Relaxed crystal structures

YbIn2S4 (Cccm), relaxed in r2SCAN:
{"group": "Cccm", "cell": {"a": 6.573, "b": 10.042, "c": 10.129}, "sites": [["Yb", "4a", 0, 0, 0.25], ["In", "8l", 0.0043, 0.2844, 0], ["S", "8k", 0.25, 0.25, 0.1848], ["S", "8l", 0.2092, 0.9322, 0]]}

MgIn2S4 (Imma), relaxed in r2SCAN:
{"group": "Imma", "cell": {"a": 7.66, "b": 7.577, "c": 10.734}, "sites": [["In", "4e", 0, 0.25, 0.1151], ["Mg", "4b", 0, 0, 0.5], ["In", "4d", 0.25, 0.25, 0.75], ["S", "8h", 0, 0.512, 0.2583], ["S", "8i", 0.2717, 0.25, 0.9916]]}

InIr3S6 (Pc), relaxed in r2SCAN:
{"group": "Pn", "cell": {"a": 6.165, "b": 6.315, "c": 8.762, "beta": 90.01}, "sites": [["In", "2a", 0.252, 0.7838, 0.106], ["Ir", "2a", 0.251, 0.2207, 0.8734], ["Ir", "2a", 0.7491, 0.7256, 0.8726], ["Ir", "2a", 0.7507, 0.2859, 0.082], ["S", "2a", 0.3927, 0.164, 0.13], ["S", "2a", 0.0955, 0.622, 0.3479], ["S", "2a", 0.3976, 0.8639, 0.8182], ["S", "2a", 0.6364, 0.6436, 0.1331], ["S", "2a", 0.9439, 0.0114, 0.9683], ["S", "2a", 0.0339, 0.4907, 0.9744]]}

InIr3S6 (R3), relaxed in r2SCAN:
{"group": "R3", "cell": {"a": 6.165, "c": 16.108}, "sites": [["In", "3a", 0, 0, 0.354], ["Ir", "3a", 0, 0, 0.1422], ["Ir", "3a", 0, 0, 0.6354], ["Ir", "3a", 0, 0, 0.8378], ["S", "9b", 0.306, -0.0028, 0.2372], ["S", "9b", 0.7015, 0.9705, 0.7424]]}

InIr3S6 (P2), relaxed in r2SCAN:
{"group": "P2", "cell": {"a": 8.776, "b": 6.171, "c": 6.304, "beta": 90.55}, "sites": [["In", "2e", 0.1278, 0.252, 0.7939], ["Ir", "2e", 0.3965, 0.2476, 0.2804], ["Ir", "2e", 0.8963, 0.7499, 0.7156], ["Ir", "2e", 0.6022, 0.7486, 0.2202], ["S", "2e", 0.1597, 0.3979, 0.1702], ["S", "2e", 0.3656, 0.0968, 0.6309], ["S", "2e", 0.8461, 0.6298, 0.3615], ["S", "2e", 0.6518, 0.8881, 0.8606], ["S", "1a", 0, 0.9287, 0], ["S", "1b", 0, 0.03, 0.5], ["S", "1c", 0.5, 0.4527, 0], ["S", "1d", 0.5, 0.5419, 0.5]]}

InIrS (Pmn21), relaxed in r2SCAN:
{"group": "Pmn2_1", "cell": {"a": 3.034, "b": 5.723, "c": 6.387}, "sites": [["Ir", "2a", 0, 0.7, 0], ["In", "2a", 0, 0.9275, 0.3589], ["S", "2a", 0, 0.5667, 0.6292]]}

InIr3S5 (Pmn21), relaxed in r2SCAN:
{"group": "Pmn2_1", "cell": {"a": 11.12, "b": 4.791, "c": 5.78}, "sites": [["Ir", "2a", 0, 0.7027, 0.985], ["Ir", "4b", 0.3232, 0.753, 0.0103], ["In", "2a", 0, 0.9196, 0.3886], ["S", "4b", 0.3389, 0.9897, 0.371], ["S", "2a", 0, 0.4821, 0.622], ["S", "4b", 0.3391, 0.5617, 0.6369]]}

InIrS (P21/c), relaxed in r2SCAN:
{"group": "P2_1/c", "cell": {"a": 6.51, "b": 6.446, "c": 6.436, "beta": 124.81}, "sites": [["Ir", "4e", 0.2851, 0.02, 0.2649], ["S", "4e", 0.3418, 0.3758, 0.1545], ["In", "4e", 0.1624, 0.6515, 0.329]]}

InIrS (Pmn21), relaxed in r2SCAN:
{"group": "Pmn2_1", "cell": {"a": 3.022, "b": 6.48, "c": 5.636}, "sites": [["Ir", "2a", 0, 0.7121, 0], ["In", "2a", 0, 0.1033, 0.1532], ["S", "2a", 0, 0.3749, 0.7949]]}
